Relaxed structures from a DFT study of randomly placed Ti vacancies in TiSi (Pnma); 12.0 per 100 lattice sites, or 24% of the Ti sites

They can include metastable forms, forms that only their symmetry keeps from distorting, and reference structures, such as a clean host or a free molecule. Many lattices were held, and may come from another functional. Learned potentials proposed many of the starting structures, and made any amorphous part.

A periodic cell (96 Si and 73 Ti atoms), relaxed in PBEsol with the lattice free:
169
Lattice="-12.9558 0.0037 -0.04 0.004 -14.1825 -0.0393 0.0459 0.0406 14.7612" pbc="T T T"
Ti -5.316 -13.392 0.507
Ti -11.831 -13.299 0.49
Ti -11.83 -9.749 0.476
Ti -11.806 -6.208 0.578
Ti -5.312 -6.175 0.594
Si -3.491 -4.418 0.634
Ti -11.82 -2.674 0.593
Ti -5.296 -2.649 0.642
Si -3.69 -8.074 0.69
Si -10.014 -7.989 0.686
Si -9.978 -4.461 0.717
Si -10.006 -0.885 0.651
Si -3.431 -0.865 0.718
Si -10.057 -11.523 0.789
Si -3.735 -11.442 0.757
Si -6.538 -11.462 1.537
Si -6.818 -4.437 1.616
Ti -8.486 -13.275 1.728
Ti -8.448 -9.767 1.728
Si -6.615 -8.007 1.676
Si -0.254 -8.029 1.739
Si -0.341 -0.852 1.689
Ti -2.096 -13.179 1.819
Si -0.198 -11.484 1.754
Ti -2.082 -9.765 1.773
Ti -8.558 -6.263 1.785
Ti -2.123 -6.253 1.829
Si -0.304 -4.467 1.755
Ti -2.112 -2.693 1.828
Ti -8.59 -2.634 1.782
Si -6.739 -0.909 1.779
Ti -4.343 -4.394 3.023
Ti -10.853 -0.946 3.038
Si -12.514 -13.244 3.104
Si -6.071 -13.207 3.086
Si -6.046 -9.795 3.11
Si -12.304 -9.735 3.097
Ti -4.402 -7.892 3.103
Si -12.565 -6.296 3.104
Ti -10.907 -4.425 3.073
Ti -4.402 -0.934 3.084
Si -12.727 -2.637 3.152
Si -6.291 -6.109 3.275
Si -6.331 -2.788 3.28
Si -9.559 -13.203 4.031
Si -9.69 -9.667 4.017
Si -3.093 -13.186 4.138
Ti -7.633 -11.463 4.247
Si -3.029 -9.743 4.151
Si -9.448 -6.222 4.183
Si -9.322 -2.761 4.199
Si -2.902 -2.665 4.228
Ti -1.1 -11.496 4.262
Ti -7.637 -8.036 4.257
Ti -1.144 -7.986 4.277
Si -3.013 -6.217 4.257
Ti -1.137 -4.514 4.292
Ti -7.637 -0.834 4.28
Ti -1.141 -0.793 4.3
Ti -5.299 -13.319 5.524
Ti -5.329 -9.765 5.511
Ti -11.824 -6.208 5.47
Ti -11.816 -2.604 5.503
Ti -11.832 -13.293 5.561
Si -10.009 -11.471 5.562
Ti -11.846 -9.764 5.573
Ti -5.302 -2.593 5.595
Si -9.976 -0.869 5.574
Si -3.395 -11.394 5.745
Si -3.529 -4.417 5.692
Si -3.413 -0.934 5.705
Si -10.035 -7.986 5.76
Si -3.521 -7.981 5.781
Si -10.053 -4.444 5.78
Ti -2.089 -13.282 6.611
Ti -8.561 -13.242 6.628
Si -6.684 -11.525 6.646
Si -6.511 -7.858 6.595
Ti -8.444 -6.197 6.636
Si -0.373 -11.493 6.694
Ti -8.467 -9.77 6.65
Si -0.372 -8.037 6.7
Ti -2.006 -6.166 6.722
Si -0.329 -4.35 6.695
Ti -8.553 -2.656 6.703
Si -6.766 -0.886 6.685
Si -0.364 -0.923 6.726
Si -6.664 -4.395 6.814
Ti -10.905 -11.585 7.934
Ti -4.37 -11.647 8.048
Si -12.429 -6.196 7.971
Ti -4.414 -4.26 8.038
Ti -10.881 -0.825 7.956
Ti -4.409 -0.847 8.048
Si -12.712 -9.737 8.136
Si -6.063 -9.678 8.085
Si -12.617 -2.678 8.125
Si -6.323 -13.355 8.18
Si 0.014 -13.308 8.243
Si -6.586 -6.163 8.404
Si -6.489 -2.598 8.367
Si -9.931 -6.108 8.63
Si -2.713 -9.829 8.898
Si -9.257 -13.322 9.03
Si -2.591 -13.328 9.039
Si -9.471 -9.695 8.99
Si -3.105 -6.272 8.954
Si -2.674 -2.532 9.002
Ti -7.6 -11.425 9.143
Si -9.208 -2.551 9.139
Ti -1.116 -7.851 9.241
Ti -1.113 -4.522 9.235
Ti -5.12 -13.265 10.409
Si -10.06 -11.567 10.402
Ti -11.762 -9.708 10.443
Si -3.577 -8.066 10.42
Si -9.933 -7.91 10.388
Ti -11.75 -6.173 10.382
Si -3.436 -4.392 10.447
Si -3.227 -11.529 10.497
Ti -5.225 -6.144 10.515
Ti -11.785 -2.548 10.473
Ti -5.087 -2.508 10.514
Si -10.023 -0.767 10.517
Si -9.977 -4.392 10.611
Si -3.13 -0.781 10.669
Si -6.574 -11.382 11.448
Si -6.612 -8.043 11.421
Si -6.721 -4.329 11.385
Si -6.727 -0.845 11.405
Si -0.395 -0.783 11.43
Si -0.311 -11.565 11.458
Ti -8.426 -6.242 11.467
Ti -8.47 -13.198 11.613
Ti -8.567 -9.732 11.552
Ti -2.008 -9.638 11.618
Si -0.215 -7.905 11.571
Ti -2.062 -6.183 11.601
Si -0.123 -4.4 11.575
Ti -1.971 -2.772 11.602
Ti -8.529 -2.592 11.592
Ti -10.862 -11.513 12.81
Ti -4.3 -11.532 12.832
Ti -10.785 -7.966 12.819
Ti -4.347 -7.889 12.836
Ti -4.307 -4.375 12.849
Si -12.908 -13.321 12.939
Si -6.074 -13.324 12.885
Si -12.661 -9.745 12.894
Ti -10.883 -0.804 12.893
Si -12.49 -6.121 12.973
Si -6.27 -6.066 12.998
Si -6.135 -2.595 12.999
Si -12.776 -2.496 13.012
Si -6.093 -9.701 13.073
Si -9.417 -6.101 13.916
Si -9.403 -13.223 13.96
Si -2.867 -13.221 14.012
Ti -7.604 -11.495 13.999
Si -9.405 -9.746 13.97
Si -2.985 -9.722 13.957
Si -2.905 -6.202 14.025
Si -9.439 -2.683 13.968
Si -2.849 -2.533 13.973
Ti -1.103 -7.976 14.124
Ti -7.621 -7.922 14.075
Ti -1.094 -4.433 14.135
Ti -7.598 -0.848 14.133
Ti -1.121 -11.426 14.161

A periodic cell (96 Si and 73 Ti atoms), relaxed in PBEsol with the lattice free:
169
Lattice="-12.8019 -0.0065 -0.038 -0.0344 -10.6022 -9.8567 0.0237 -10.6385 9.8965" pbc="T T T"
Si -6.819 -11.666 -8.107
Ti -2.098 -9.794 -8.092
Si -0.219 -11.55 -8.049
Ti -8.512 -9.791 -7.968
Ti -4.318 -11.458 -6.824
Ti -10.776 -11.407 -6.807
Ti -10.742 -7.996 -6.814
Si -6.172 -9.753 -6.686
Ti -4.302 -7.991 -6.716
Si -12.213 -13.446 -6.589
Si -12.702 -9.664 -6.595
Si -6.127 -13.34 -6.548
Si -9.633 -13.368 -5.717
Si -3.066 -13.273 -5.651
Ti -1.243 -14.964 -5.616
Ti -1.077 -11.7 -5.59
Ti -7.678 -11.576 -5.57
Si -9.382 -9.733 -5.584
Si -2.704 -9.701 -5.643
Ti -7.592 -7.94 -5.567
Si -2.746 -6.274 -5.644
Ti -7.749 -15.062 -5.475
Ti -5.2 -9.692 -4.325
Ti -11.737 -9.627 -4.255
Ti -5.126 -6.231 -4.323
Si -3.639 -15.019 -4.234
Si -10.128 -11.577 -4.205
Si -3.345 -11.451 -4.209
Si -9.925 -7.904 -4.196
Ti -11.821 -6.18 -4.25
Si -3.14 -7.983 -4.056
Si -10.189 -15.007 -3.911
Si -12.659 -15.059 -3.508
Si -0.752 -7.954 -3.376
Si -6.552 -11.572 -3.279
Si -6.59 -4.361 -3.283
Si -0.304 -11.472 -3.158
Si -6.664 -7.982 -3.209
Si -0.761 -4.472 -3.167
Ti -1.947 -16.75 -3.081
Si -6.728 -15.01 -3.143
Ti -1.978 -13.385 -3.131
Ti -8.498 -13.205 -3.14
Ti -8.482 -9.765 -3.099
Ti -8.444 -6.166 -3.108
Si -12.36 -13.33 -1.874
Ti -4.246 -11.404 -1.896
Ti -4.216 -4.516 -1.858
Ti -4.407 -18.54 -1.81
Si -12.371 -16.772 -1.835
Ti -4.361 -15.132 -1.834
Ti -10.843 -11.3 -1.797
Ti -10.859 -7.909 -1.802
Ti -4.329 -7.937 -1.8
Si -6.073 -6.171 -1.804
Ti -11.026 -4.548 -1.821
Si -6.001 -2.697 -1.766
Ti -10.667 -18.614 -1.715
Si -6.103 -9.753 -1.697
Si -0.093 -9.555 -1.678
Si -0.206 -6.297 -1.665
Si -0.042 -2.746 -1.679
Si -6.359 -16.845 -1.634
Si -6.005 -13.215 -1.642
Si -9.553 -13.365 -0.885
Si -9.324 -2.776 -0.886
Si -2.623 -2.706 -0.947
Si -9.22 -16.762 -0.811
Si -2.984 -13.254 -0.765
Si -2.691 -9.662 -0.794
Si -2.548 -6.286 -0.758
Si -9.202 -20.383 -0.683
Si -2.932 -20.321 -0.723
Si -2.9 -16.797 -0.681
Ti -1.083 -15.034 -0.702
Ti -7.638 -11.546 -0.694
Si -9.342 -9.66 -0.69
Ti -7.525 -7.928 -0.68
Si -9.339 -6.133 -0.73
Ti -7.48 -4.434 -0.72
Ti -7.505 -0.99 -0.707
Ti -1.078 -18.558 -0.628
Ti -7.525 -14.883 -0.571
Ti -1.087 -11.628 -0.576
Ti -1.071 -0.751 -0.566
Ti -11.621 -20.349 0.637
Ti -11.664 -16.888 0.608
Ti -5.238 -16.791 0.649
Ti -11.712 -13.218 0.569
Si -3.787 -11.357 0.608
Ti -11.685 -9.695 0.631
Ti -11.637 -6.202 0.615
Ti -5.256 -6.12 0.608
Si -3.293 -4.434 0.575
Ti -11.618 -2.738 0.556
Si -3.442 -0.988 0.622
Ti -5.273 -20.456 0.651
Si -9.722 -18.557 0.732
Si -9.897 -11.503 0.675
Si -3.51 -7.988 0.68
Ti -5.232 -2.767 0.654
Si -9.75 -1.033 0.715
Si -3.493 -18.599 0.764
Si -9.95 -15.032 0.774
Si -3.446 -14.933 0.766
Si -9.729 -7.852 0.806
Si -9.631 -4.399 0.876
Si -6.416 -11.563 1.627
Si -6.717 -18.604 1.669
Si -0.339 -14.979 1.717
Si -6.67 -7.962 1.698
Si -0.236 -4.441 1.717
Si -0.307 -18.594 1.81
Ti -2.063 -16.783 1.828
Si -6.512 -14.914 1.758
Ti -8.431 -13.248 1.803
Si -0.371 -11.551 1.836
Si -7.026 -4.381 1.783
Ti -8.428 -16.702 1.908
Ti -8.481 -9.784 1.889
Ti -2.104 -9.766 1.862
Si -0.314 -7.918 1.854
Ti -2.073 -6.162 1.919
Ti -2.03 -2.667 1.874
Ti -10.774 -11.47 3.033
Ti -4.304 -4.524 2.999
Ti -4.284 -11.405 3.138
Ti -10.759 -7.985 3.051
Ti -4.338 -7.919 3.119
Si -6.112 -16.853 3.211
Si -12.426 -16.763 3.152
Ti -4.283 -15.165 3.188
Si -12.322 -13.374 3.175
Si -6.15 -9.725 3.177
Si -6.244 -6.16 3.166
Si -12.625 -9.682 3.305
Si -6.011 -13.25 3.389
Si -12.395 -6.117 3.362
Si -2.872 -13.28 4.011
Si -9.518 -13.397 4.116
Si -9.512 -16.713 4.213
Ti -1.085 -14.998 4.233
Ti -7.57 -15.083 4.281
Ti -1.096 -11.568 4.331
Ti -7.615 -11.495 4.255
Si -9.449 -9.75 4.269
Si -2.775 -9.662 4.287
Ti -7.659 -7.938 4.285
Si -2.797 -6.263 4.281
Si -9.723 -6.108 4.324
Ti -11.783 -13.405 5.644
Si -3.45 -11.57 5.636
Ti -5.271 -9.724 5.568
Ti -5.342 -6.234 5.553
Si -3.165 -15.058 5.726
Si -9.901 -11.634 5.671
Si -10.149 -8.013 5.705
Si -3.461 -7.945 5.722
Si -9.811 -14.963 5.838
Si -12.748 -7.946 6.452
Si -6.611 -11.623 6.638
Si -0.262 -11.52 6.712
Ti -8.499 -9.859 6.741
Si -6.9 -7.924 6.7
Ti -2.002 -9.686 6.795
Ti -4.282 -11.499 8.031
Si -12.434 -9.718 8.043
Ti -10.773 -11.627 8.083
Si -6.242 -9.714 8.125

A periodic cell (96 Si and 73 Ti atoms), relaxed in PBEsol with the lattice free:
169
Lattice="6.457 -10.5757 -0.0013 12.927 7.0584 0.0387 0.0327 0.0215 14.7849" pbc="T T T"
Ti 7.62 -9.715 0.654
Ti 7.662 -6.224 0.661
Si 3.028 -4.423 0.71
Si 9.4 -4.438 0.683
Ti 14.047 -2.664 0.72
Ti 7.657 -2.57 0.68
Ti 7.738 0.91 0.703
Ti 14.037 0.954 0.704
Ti 14.072 4.375 0.697
Si 15.918 -4.482 0.819
Si 15.788 -0.86 0.773
Si 3.085 -0.768 0.84
Si 9.533 -8.028 0.87
Si 9.601 -0.782 0.864
Si 9.826 2.606 0.936
Si 6.128 -4.411 1.55
Si 6.097 2.658 1.625
Si 12.768 -4.538 1.692
Si 12.537 -0.852 1.726
Si 6.275 -7.954 1.833
Ti 4.384 -6.256 1.827
Ti 10.848 -2.733 1.759
Si 6.095 -0.811 1.767
Si 12.333 2.646 1.792
Si 12.537 6.162 1.834
Ti 10.803 -6.129 1.916
Ti 4.346 -2.625 1.885
Ti 17.266 -2.587 1.903
Ti 8.593 -4.343 3.077
Ti 2.054 -1.036 3.105
Ti 8.464 -0.914 3.137
Ti 8.489 2.607 3.133
Ti 14.978 2.636 3.123
Si 6.742 -6.081 3.246
Ti 14.902 -4.316 3.184
Si 6.608 -2.734 3.22
Ti 14.937 -0.844 3.177
Si 6.672 0.925 3.195
Si 13.029 0.873 3.229
Si 13.122 4.374 3.225
Si 6.936 -9.672 3.296
Si 13.087 -6.164 3.34
Si 12.885 -2.621 3.319
Si 10.034 4.442 3.898
Si 3.32 0.957 3.953
Si 10.112 0.841 4.117
Si 9.784 -6.306 4.203
Si 10.332 -2.659 4.21
Si 16.547 0.974 4.236
Ti 5.302 -7.937 4.303
Si 3.589 -2.696 4.312
Si 16.414 -2.639 4.296
Ti 5.258 -0.822 4.324
Ti 5.243 2.596 4.372
Ti 11.778 2.687 4.401
Ti 11.793 6.21 4.391
Ti 7.678 0.901 5.548
Si 9.461 -4.406 5.596
Ti 7.605 -2.659 5.577
Ti 14.169 -2.655 5.592
Si 9.506 -0.913 5.598
Si 2.811 -0.712 5.631
Ti 14.064 0.954 5.566
Si 9.426 2.788 5.606
Ti 14.102 4.398 5.608
Si 9.165 -8.082 5.67
Ti 7.56 -6.102 5.654
Si 15.853 -4.596 5.727
Si 3.114 -4.456 5.782
Si 15.982 -0.756 5.759
Si 12.68 -4.542 6.303
Si 6.373 -8.147 6.551
Si 5.922 -4.441 6.648
Si 12.633 -0.891 6.569
Si 6.377 2.805 6.633
Si 12.891 6.406 6.615
Si 6.196 -0.84 6.665
Ti 10.844 0.922 6.746
Ti 10.769 -6.269 6.757
Ti 10.87 -2.702 6.796
Ti 17.231 -2.698 6.769
Ti 4.305 -2.491 6.846
Ti 4.413 0.967 6.79
Si 12.549 2.755 6.769
Ti 8.5 -4.431 7.997
Ti 8.577 -0.91 8.004
Ti 8.441 -7.88 8.108
Si 13.194 -2.84 8.065
Si 6.72 -2.654 8.095
Ti 14.959 -0.985 8.071
Ti 2.014 -0.836 8.096
Si 6.793 0.936 8.099
Si 13.24 0.865 8.142
Ti 8.589 2.715 8.059
Ti 14.986 2.702 8.094
Si 6.515 -6.21 8.151
Si 13.146 -5.951 8.16
Si 13.05 4.544 8.21
Si 6.386 -9.668 8.404
Si 16.544 0.768 9.112
Si 10.005 0.895 9.118
Si 10.089 4.536 9.066
Si 10.067 -6.092 9.175
Si 10.083 -2.734 9.154
Si 3.488 -2.563 9.246
Ti 11.786 -0.928 9.161
Si 3.485 0.902 9.175
Ti 5.347 2.673 9.214
Ti 5.288 -4.345 9.282
Si 16.833 -2.439 9.275
Ti 5.365 -0.831 9.271
Ti 11.815 2.641 9.266
Ti 14.168 -6.152 10.468
Ti 7.598 -6.091 10.502
Si 15.935 -4.303 10.522
Ti 7.589 -2.643 10.491
Si 9.436 -0.89 10.549
Ti 7.664 0.953 10.507
Ti 14.116 4.376 10.481
Si 9.315 -7.922 10.605
Si 2.89 -4.523 10.575
Si 9.443 -4.372 10.643
Si 15.574 -0.88 10.649
Si 9.534 2.706 10.571
Si 2.738 -0.726 10.757
Si 13.027 -0.876 11.401
Si 12.782 6.302 11.369
Si 12.818 -4.335 11.531
Si 6.341 -7.996 11.573
Ti 4.413 -6.296 11.643
Si 6.104 -4.391 11.643
Si 12.818 2.589 11.613
Si 6.23 2.732 11.6
Ti 10.894 -6.108 11.691
Ti 10.929 -2.58 11.74
Ti 4.366 -2.533 11.695
Si 6.254 -0.821 11.68
Ti 4.456 0.949 11.692
Ti 10.931 0.852 11.695
Ti 10.968 4.466 11.715
Ti 17.33 -2.615 11.796
Ti 8.572 -0.827 12.942
Ti 8.662 2.686 12.922
Si 6.944 -9.776 13.005
Ti 8.563 -7.829 13.008
Ti 15.094 -4.483 12.96
Ti 8.554 -4.431 12.98
Si 13.444 -2.578 13.008
Si 13.447 0.79 13.035
Ti 15.061 2.718 13.012
Si 13.35 4.575 13.012
Si 6.619 -6.117 13.138
Si 6.672 -2.683 13.14
Si 13.183 -6.183 13.188
Si 6.704 1.054 13.185
Si 3.342 0.789 13.91
Si 10.178 -6.266 14.129
Ti 11.798 -4.299 14.133
Si 9.964 -2.585 14.075
Si 16.319 -2.588 14.092
Si 3.478 -2.548 14.078
Ti 11.872 -0.912 14.077
Si 10.068 0.915 14.074
Si 16.477 0.872 14.055
Ti 11.912 2.668 14.075
Si 10.073 4.398 14.127
Ti 5.383 -8.012 14.212
Ti 5.354 -0.837 14.162
Ti 11.821 6.269 14.189
